Relaxed structures: VCr2AlB4

In VCr2AlB4, one Cr atom in 8 was replaced by Mn, Fe or W. All runs used one cell of 32 atoms, in which the atoms and the lattice relaxed.

VCr2AlB4 (Pmmm), relaxed in PBEsol:
{"group": "Pmmm", "cell": {"a": 2.928, "b": 2.931, "c": 8.052}, "sites": [["Al", "1d", 0.5, 0, 0.5], ["B", "2s", 0.5, 0, 0.2234], ["B", "2t", 0.5, 0.5, 0.1083], ["Cr", "2r", 0, 0.5, 0.2991], ["V", "1a", 0, 0, 0]]}

VCr2AlB4 (Pmmm), relaxed in r2SCAN+SOC:
{"group": "Pmmm", "cell": {"a": 2.935, "b": 2.944, "c": 8.065}, "sites": [["Al", "1g", 0, 0.5, 0.5], ["B", "2r", 0, 0.5, 0.2238], ["B", "2t", 0.5, 0.5, 0.1084], ["Cr", "2s", 0.5, 0, 0.2989], ["V", "1a", 0, 0, 0]]}

VCr2AlB4 (Pmmm), relaxed in HISS:
{"group": "Pmmm", "cell": {"a": 2.901, "b": 2.907, "c": 8.003}, "sites": [["Al", "1g", 0, 0.5, 0.5], ["B", "2r", 0, 0.5, 0.2255], ["B", "2t", 0.5, 0.5, 0.1085], ["Cr", "2s", 0.5, 0, 0.2971], ["V", "1a", 0, 0, 0]]}

Mn substituting for Cr in VCr2AlB4 (Pmmm), 1 in 8, relaxed in r2SCAN:
{"group": "Fmm2", "cell": {"a": 5.871, "b": 11.739, "c": 16.11}, "sites": [["Al", "16e", 0.2496, 0.1246, 0], ["B", "8c", 0, 0.1248, 0.8044], ["B", "8c", 0, 0.1248, 0.1957], ["B", "8c", 0, 0.125, 0.6958], ["B", "8c", 0, 0.125, 0.3042], ["B", "16e", 0.2497, 0.1251, 0.6381], ["B", "16e", 0.2499, 0.1248, 0.3618], ["Cr", "4a", 0, 0, 0.1003], ["Cr", "4a", 0, 0, 0.3998], ["Cr", "4a", 0, 0, 0.6002], ["Cr", "8c", 0, 0.2498, 0.8999], ["Cr", "8c", 0, 0.2498, 0.1003], ["Mn", "4a", 0, 0, 0.8997], ["V", "8b", 0.25, 0.25, 0.2502], ["V", "8d", 0.2499, 0, 0.2497]]}

Mn substituting for Cr in VCr2AlB4 (Pmmm), 1 in 8, relaxed in PBEsol:
{"group": "Fmm2", "cell": {"a": 5.863, "b": 11.678, "c": 16.089}, "sites": [["Al", "16e", 0.2497, 0.1248, 0], ["B", "8c", 0, 0.1247, 0.8043], ["B", "8c", 0, 0.1249, 0.1958], ["B", "8c", 0, 0.1249, 0.3042], ["B", "8c", 0, 0.125, 0.6959], ["B", "16e", 0.2498, 0.1252, 0.6383], ["B", "16e", 0.25, 0.1248, 0.3615], ["Cr", "4a", 0, 0, 0.1002], ["Cr", "4a", 0, 0, 0.4], ["Cr", "4a", 0, 0, 0.6001], ["Cr", "8c", 0, 0.2498, 0.1002], ["Cr", "8c", 0, 0.2499, 0.9], ["Mn", "4a", 0, 0, 0.8996], ["V", "8b", 0.25, 0.25, 0.2502], ["V", "8d", 0.2497, 0, 0.2497]]}

Mn substituting for Cr in VCr2AlB4 (Pmmm), 1 in 8, relaxed in r2SCAN+SOC:
{"group": "Fmm2", "cell": {"a": 5.871, "b": 11.74, "c": 16.11}, "sites": [["Al", "16e", 0.2496, 0.1246, 0.5], ["B", "8c", 0, 0.1248, 0.6956], ["B", "8c", 0, 0.1248, 0.3043], ["B", "8c", 0, 0.125, 0.8042], ["B", "8c", 0, 0.125, 0.1958], ["B", "16e", 0.2497, 0.1251, 0.8619], ["B", "16e", 0.2499, 0.1248, 0.1382], ["Cr", "4a", 0, 0, 0.1002], ["Cr", "4a", 0, 0, 0.3997], ["Cr", "4a", 0, 0, 0.8998], ["Cr", "8c", 0, 0.2498, 0.6001], ["Cr", "8c", 0, 0.2498, 0.3997], ["Mn", "4a", 0, 0, 0.6004], ["V", "8b", 0.25, 0.25, 0.2498], ["V", "8d", 0.2499, 0, 0.2503]]}

Mn substituting for Cr in VCr2AlB4 (Pmmm), 1 in 8, relaxed in HSE06:
{"group": "Fmm2", "cell": {"a": 5.843, "b": 11.642, "c": 16.056}, "sites": [["Al", "16e", 0.2495, 0.1241, 0], ["B", "8c", 0, 0.1248, 0.1957], ["B", "8c", 0, 0.1251, 0.6958], ["B", "8c", 0, 0.1251, 0.8044], ["B", "8c", 0, 0.1252, 0.3042], ["B", "16e", 0.2497, 0.1251, 0.6374], ["B", "16e", 0.2498, 0.1248, 0.3624], ["Cr", "4a", 0, 0, 0.101], ["Cr", "4a", 0, 0, 0.3989], ["Cr", "4a", 0, 0, 0.601], ["Cr", "8c", 0, 0.2495, 0.8992], ["Cr", "8c", 0, 0.2498, 0.101], ["Mn", "4a", 0, 0, 0.8997], ["V", "8b", 0.25, 0.25, 0.2502], ["V", "8d", 0.2499, 0, 0.2496]]}

Mn substituting for Cr in VCr2AlB4 (Pmmm), 1 in 8, relaxed in HISS:
{"group": "Fmm2", "cell": {"a": 5.806, "b": 11.594, "c": 15.993}, "sites": [["Al", "16e", 0.2496, 0.1216, 0.9999], ["B", "8c", 0, 0.1252, 0.1957], ["B", "8c", 0, 0.1253, 0.6956], ["B", "8c", 0, 0.1257, 0.3042], ["B", "8c", 0, 0.1257, 0.8042], ["B", "16e", 0.2497, 0.1248, 0.6371], ["B", "16e", 0.25, 0.1246, 0.3627], ["Cr", "4a", 0, 0, 0.1015], ["Cr", "4a", 0, 0, 0.3984], ["Cr", "4a", 0, 0, 0.6014], ["Cr", "8c", 0, 0.2494, 0.8993], ["Cr", "8c", 0, 0.2498, 0.1009], ["Mn", "4a", 0, 0, 0.8998], ["V", "8b", 0.25, 0.25, 0.2506], ["V", "8d", 0.2496, 0, 0.7496]]}

Fe substituting for Cr in VCr2AlB4 (Pmmm), 1 in 8, relaxed in r2SCAN:
{"group": "Fmm2", "cell": {"a": 5.874, "b": 11.721, "c": 16.107}, "sites": [["Al", "16e", 0.2494, 0.1248, 0.5002], ["B", "8c", 0, 0.1246, 0.8045], ["B", "8c", 0, 0.1248, 0.1956], ["B", "8c", 0, 0.1249, 0.3041], ["B", "8c", 0, 0.125, 0.6958], ["B", "16e", 0.2495, 0.1254, 0.6381], ["B", "16e", 0.2495, 0.125, 0.3613], ["Cr", "4a", 0, 0, 0.1004], ["Cr", "4a", 0, 0, 0.4004], ["Cr", "4a", 0, 0, 0.5999], ["Cr", "8c", 0, 0.2493, 0.9003], ["Cr", "8c", 0, 0.2496, 0.1001], ["Fe", "4a", 0, 0, 0.9011], ["V", "8b", 0.25, 0.25, 0.2501], ["V", "8d", 0.2494, 0, 0.2491]]}

Fe substituting for Cr in VCr2AlB4 (Pmmm), 1 in 8, relaxed in PBEsol:
{"group": "Fmm2", "cell": {"a": 5.866, "b": 11.661, "c": 16.086}, "sites": [["Al", "16e", 0.2495, 0.1249, 0.5002], ["B", "8c", 0, 0.1245, 0.8044], ["B", "8c", 0, 0.1248, 0.3041], ["B", "8c", 0, 0.1249, 0.1958], ["B", "8c", 0, 0.125, 0.6959], ["B", "16e", 0.2495, 0.1254, 0.6384], ["B", "16e", 0.2496, 0.125, 0.3611], ["Cr", "4a", 0, 0, 0.1005], ["Cr", "4a", 0, 0, 0.4004], ["Cr", "4a", 0, 0, 0.5998], ["Cr", "8c", 0, 0.2495, 0.9003], ["Cr", "8c", 0, 0.2496, 0.1], ["Fe", "4a", 0, 0, 0.9007], ["V", "8b", 0.25, 0.25, 0.2502], ["V", "8d", 0.2492, 0, 0.2491]]}

Fe substituting for Cr in VCr2AlB4 (Pmmm), 1 in 8, relaxed in r2SCAN+SOC:
{"group": "Fmm2", "cell": {"a": 5.874, "b": 11.722, "c": 16.107}, "sites": [["Al", "16e", 0.2494, 0.1248, 0.5002], ["B", "8c", 0, 0.1246, 0.8045], ["B", "8c", 0, 0.1248, 0.1956], ["B", "8c", 0, 0.1249, 0.3041], ["B", "8c", 0, 0.125, 0.6958], ["B", "16e", 0.2495, 0.1254, 0.6381], ["B", "16e", 0.2495, 0.125, 0.3613], ["Cr", "4a", 0, 0, 0.1004], ["Cr", "4a", 0, 0, 0.4004], ["Cr", "4a", 0, 0, 0.5999], ["Cr", "8c", 0, 0.2493, 0.9003], ["Cr", "8c", 0, 0.2496, 0.1001], ["Fe", "4a", 0, 0, 0.9011], ["V", "8b", 0.25, 0.25, 0.2501], ["V", "8d", 0.2494, 0, 0.2491]]}

Fe substituting for Cr in VCr2AlB4 (Pmmm), 1 in 8, relaxed in HSE06:
{"group": "Fmm2", "cell": {"a": 5.845, "b": 11.622, "c": 16.058}, "sites": [["Al", "16e", 0.249, 0.1248, 0.9997], ["B", "8c", 0, 0.1247, 0.6956], ["B", "8c", 0, 0.1248, 0.3045], ["B", "8c", 0, 0.1249, 0.8042], ["B", "8c", 0, 0.1251, 0.196], ["B", "16e", 0.2493, 0.1251, 0.1382], ["B", "16e", 0.2494, 0.1255, 0.8626], ["Cr", "4a", 0, 0, 0.1003], ["Cr", "4a", 0, 0, 0.399], ["Cr", "4a", 0, 0, 0.8991], ["Cr", "8c", 0, 0.2488, 0.6003], ["Cr", "8c", 0, 0.2497, 0.399], ["Fe", "4a", 0, 0, 0.5982], ["V", "8b", 0.25, 0.25, 0.2499], ["V", "8d", 0.2496, 0, 0.2511]]}

Fe substituting for Cr in VCr2AlB4 (Pmmm), 1 in 8, relaxed in HISS:
{"group": "Fmm2", "cell": {"a": 5.809, "b": 11.574, "c": 15.986}, "sites": [["Al", "16e", 0.2484, 0.1234, 0.5002], ["B", "8c", 0, 0.1251, 0.1954], ["B", "8c", 0, 0.1251, 0.6956], ["B", "8c", 0, 0.1253, 0.8041], ["B", "8c", 0, 0.1256, 0.3039], ["B", "16e", 0.2493, 0.1251, 0.6371], ["B", "16e", 0.2494, 0.1251, 0.3621], ["Cr", "4a", 0, 0, 0.1012], ["Cr", "4a", 0, 0, 0.3992], ["Cr", "4a", 0, 0, 0.6013], ["Cr", "8c", 0, 0.2484, 0.8997], ["Cr", "8c", 0, 0.2496, 0.1011], ["Fe", "4a", 0, 0, 0.9017], ["V", "8b", 0.25, 0.25, 0.2504], ["V", "8d", 0.2494, 0, 0.7493]]}

W substituting for Cr in VCr2AlB4 (Pmmm), 1 in 8, relaxed in r2SCAN:
{"group": "Fmm2", "cell": {"a": 5.898, "b": 11.871, "c": 16.209}, "sites": [["Al", "16e", 0.2431, 0.1284, 0.9987], ["B", "8c", 0, 0.1248, 0.3045], ["B", "8c", 0, 0.1249, 0.1966], ["B", "8c", 0, 0.125, 0.8046], ["B", "8c", 0, 0.1276, 0.6973], ["B", "16e", 0.247, 0.1279, 0.139], ["B", "16e", 0.2495, 0.1246, 0.3617], ["Cr", "4a", 0, 0, 0.1008], ["Cr", "4a", 0, 0, 0.3998], ["Cr", "4a", 0, 0, 0.8985], ["Cr", "8c", 0, 0.2498, 0.8986], ["Cr", "8c", 0, 0.25, 0.6008], ["V", "8b", 0.25, 0.25, 0.2508], ["V", "8d", 0.2497, 0, 0.2504], ["W", "4a", 0, 0, 0.5966]]}

W substituting for Cr in VCr2AlB4 (Pmmm), 1 in 8, relaxed in PBEsol:
{"group": "Fmm2", "cell": {"a": 5.889, "b": 11.809, "c": 16.189}, "sites": [["Al", "16e", 0.2431, 0.1282, 0.9986], ["B", "8c", 0, 0.1248, 0.3044], ["B", "8c", 0, 0.125, 0.1967], ["B", "8c", 0, 0.1251, 0.8045], ["B", "8c", 0, 0.1276, 0.6974], ["B", "16e", 0.247, 0.128, 0.1393], ["B", "16e", 0.2496, 0.1246, 0.3614], ["Cr", "4a", 0, 0, 0.1009], ["Cr", "4a", 0, 0, 0.3999], ["Cr", "4a", 0, 0, 0.8984], ["Cr", "8c", 0, 0.2499, 0.8986], ["Cr", "8c", 0, 0.25, 0.6007], ["V", "8b", 0.25, 0.25, 0.2508], ["V", "8d", 0.2498, 0, 0.2503], ["W", "4a", 0, 0, 0.5965]]}

W substituting for Cr in VCr2AlB4 (Pmmm), 1 in 8, relaxed in r2SCAN+SOC:
{"group": "Fmm2", "cell": {"a": 5.898, "b": 11.871, "c": 16.208}, "sites": [["Al", "16e", 0.2431, 0.1284, 0.9987], ["B", "8c", 0, 0.1248, 0.3045], ["B", "8c", 0, 0.1249, 0.1966], ["B", "8c", 0, 0.125, 0.8046], ["B", "8c", 0, 0.1276, 0.6973], ["B", "16e", 0.247, 0.1279, 0.139], ["B", "16e", 0.2495, 0.1246, 0.3617], ["Cr", "4a", 0, 0, 0.1008], ["Cr", "4a", 0, 0, 0.3998], ["Cr", "4a", 0, 0, 0.8985], ["Cr", "8c", 0, 0.2499, 0.8986], ["Cr", "8c", 0, 0.25, 0.6008], ["V", "8b", 0.25, 0.25, 0.2507], ["V", "8d", 0.2497, 0, 0.2504], ["W", "4a", 0, 0, 0.5966]]}

W substituting for Cr in VCr2AlB4 (Pmmm), 1 in 8, relaxed in HSE06:
{"group": "Fmm2", "cell": {"a": 5.871, "b": 11.78, "c": 16.156}, "sites": [["Al", "16e", 0.2425, 0.1293, 0.5013], ["B", "8c", 0, 0.1247, 0.3034], ["B", "8c", 0, 0.1249, 0.1955], ["B", "8c", 0, 0.1249, 0.6953], ["B", "8c", 0, 0.1278, 0.8025], ["B", "16e", 0.2467, 0.1284, 0.3615], ["B", "16e", 0.2495, 0.1248, 0.1378], ["Cr", "4a", 0, 0, 0.1011], ["Cr", "4a", 0, 0, 0.3987], ["Cr", "4a", 0, 0, 0.6021], ["Cr", "8c", 0, 0.2498, 0.6021], ["Cr", "8c", 0, 0.2499, 0.3986], ["V", "8b", 0.25, 0.25, 0.2494], ["V", "8d", 0.2498, 0, 0.2496], ["W", "4a", 0, 0, 0.9032]]}

W substituting for Cr in VCr2AlB4 (Pmmm), 1 in 8, relaxed in HISS:
{"group": "Fmm2", "cell": {"a": 5.842, "b": 11.72, "c": 16.08}, "sites": [["Al", "16e", 0.2426, 0.1311, 0.5013], ["B", "8c", 0, 0.1243, 0.3035], ["B", "8c", 0, 0.1244, 0.6953], ["B", "8c", 0, 0.1245, 0.1954], ["B", "8c", 0, 0.1276, 0.8024], ["B", "16e", 0.2467, 0.1287, 0.3618], ["B", "16e", 0.2493, 0.1247, 0.1375], ["Cr", "4a", 0, 0, 0.1011], ["Cr", "4a", 0, 0, 0.3986], ["Cr", "4a", 0, 0, 0.6019], ["Cr", "8c", 0, 0.2497, 0.6025], ["Cr", "8c", 0, 0.2499, 0.3982], ["V", "8b", 0.25, 0.25, 0.2494], ["V", "8d", 0.2499, 0, 0.7497], ["W", "4a", 0, 0, 0.9032]]}
